Relaxed structures: Fd-3m YNi2(110) on P6/mmm YSi2(11-20)

4 cells of YNi2(110) on 5 of YSi2(11-20), with [001] along [1-100]; the film is strained by −0.8% and −1.0% in the plane and +0.9% along its normal. The learned potential PET-MAD placed the film on the substrate, for up to three pairs of terminations. DFT then relaxed up to 6 Å on each side of the interface, with the rest of the substrate held and the rest of the film rigid, and the same atoms of each slab alone.

The strained slab of Fd-3m YNi2(110) alone (80 Ni and 40 Y atoms), relaxed in r2SCAN+rVV10:
120
Lattice="0 7.0437 0 -19.8767 0 0 0 0 25.6" pbc="T T F"
Y -15.405 1.079 7.216
Y -10.435 1.079 7.216
Y -5.466 1.079 7.216
Y -0.497 1.079 7.216
Y -17.89 3.287 7.213
Y -12.92 3.287 7.213
Y -7.951 3.287 7.213
Y -2.982 3.287 7.213
Ni -19.134 5.704 7.608
Ni -16.649 5.704 7.608
Ni -14.165 5.704 7.608
Ni -11.68 5.704 7.608
Ni -9.196 5.704 7.608
Ni -6.711 5.704 7.608
Ni -4.226 5.704 7.608
Ni -1.742 5.704 7.608
Ni -17.891 0.508 8.522
Ni -12.922 0.508 8.522
Ni -7.953 0.508 8.522
Ni -2.983 0.508 8.522
Ni -15.406 3.856 8.522
Ni -10.437 3.856 8.522
Ni -5.468 3.856 8.522
Ni -0.499 3.856 8.522
Ni -19.134 2.182 9.767
Ni -16.649 2.182 9.767
Ni -14.164 2.182 9.767
Ni -11.68 2.182 9.767
Ni -9.195 2.182 9.767
Ni -6.711 2.182 9.767
Ni -4.226 2.182 9.767
Ni -1.741 2.182 9.767
Y -17.891 4.797 9.906
Y -12.922 4.797 9.906
Y -7.952 4.797 9.906
Y -2.983 4.797 9.906
Y -15.406 6.61 9.907
Y -10.437 6.61 9.907
Y -5.468 6.61 9.907
Y -0.499 6.61 9.907
Ni -17.891 0.454 11.107
Ni -12.922 0.454 11.107
Ni -7.953 0.454 11.107
Ni -2.984 0.454 11.107
Ni -15.407 3.909 11.107
Ni -10.438 3.909 11.107
Ni -5.469 3.909 11.107
Ni -0.499 3.909 11.107
Y -15.406 1.293 12.377
Y -10.437 1.293 12.377
Y -5.467 1.293 12.377
Y -0.498 1.293 12.377
Y -17.89 3.072 12.377
Y -12.921 3.072 12.377
Y -7.952 3.072 12.377
Y -2.983 3.072 12.377
Ni -19.135 5.702 12.376
Ni -16.646 5.707 12.378
Ni -14.166 5.702 12.376
Ni -11.677 5.707 12.378
Ni -9.197 5.702 12.376
Ni -6.708 5.707 12.378
Ni -4.227 5.702 12.376
Ni -1.739 5.707 12.378
Ni -17.892 0.426 13.614
Ni -12.922 0.426 13.614
Ni -7.953 0.426 13.614
Ni -2.984 0.426 13.614
Ni -15.406 3.938 13.616
Ni -10.437 3.938 13.616
Ni -5.468 3.938 13.616
Ni -0.499 3.938 13.616
Ni -19.135 2.184 14.906
Ni -16.651 2.182 14.905
Ni -14.165 2.184 14.906
Ni -11.682 2.182 14.905
Ni -9.196 2.184 14.906
Ni -6.713 2.182 14.905
Ni -4.227 2.184 14.906
Ni -1.744 2.182 14.905
Y -17.889 4.772 14.902
Y -12.92 4.772 14.902
Y -7.951 4.772 14.902
Y -2.982 4.772 14.902
Y -15.406 6.636 14.901
Y -10.437 6.636 14.901
Y -5.467 6.636 14.901
Y -0.498 6.636 14.901
Ni -17.892 0.49 16.096
Ni -12.923 0.49 16.096
Ni -7.954 0.49 16.096
Ni -2.985 0.49 16.096
Ni -15.407 3.876 16.098
Ni -10.438 3.876 16.098
Ni -5.468 3.876 16.098
Ni -0.499 3.876 16.098
Ni -19.134 5.705 17.222
Ni -16.65 5.706 17.224
Ni -14.165 5.705 17.222
Ni -11.681 5.706 17.224
Ni -9.196 5.705 17.222
Ni -6.711 5.706 17.224
Ni -4.227 5.705 17.222
Ni -1.742 5.706 17.224
Y -15.403 1.141 17.762
Y -10.434 1.141 17.762
Y -5.465 1.141 17.762
Y -0.495 1.141 17.762
Y -17.887 3.225 17.763
Y -12.918 3.225 17.763
Y -7.948 3.225 17.763
Y -2.979 3.225 17.763
Ni -17.887 0.364 18.395
Ni -12.918 0.364 18.395
Ni -7.949 0.364 18.395
Ni -2.98 0.364 18.395
Ni -15.404 4.008 18.397
Ni -10.435 4.008 18.397
Ni -5.466 4.008 18.397
Ni -0.496 4.008 18.397
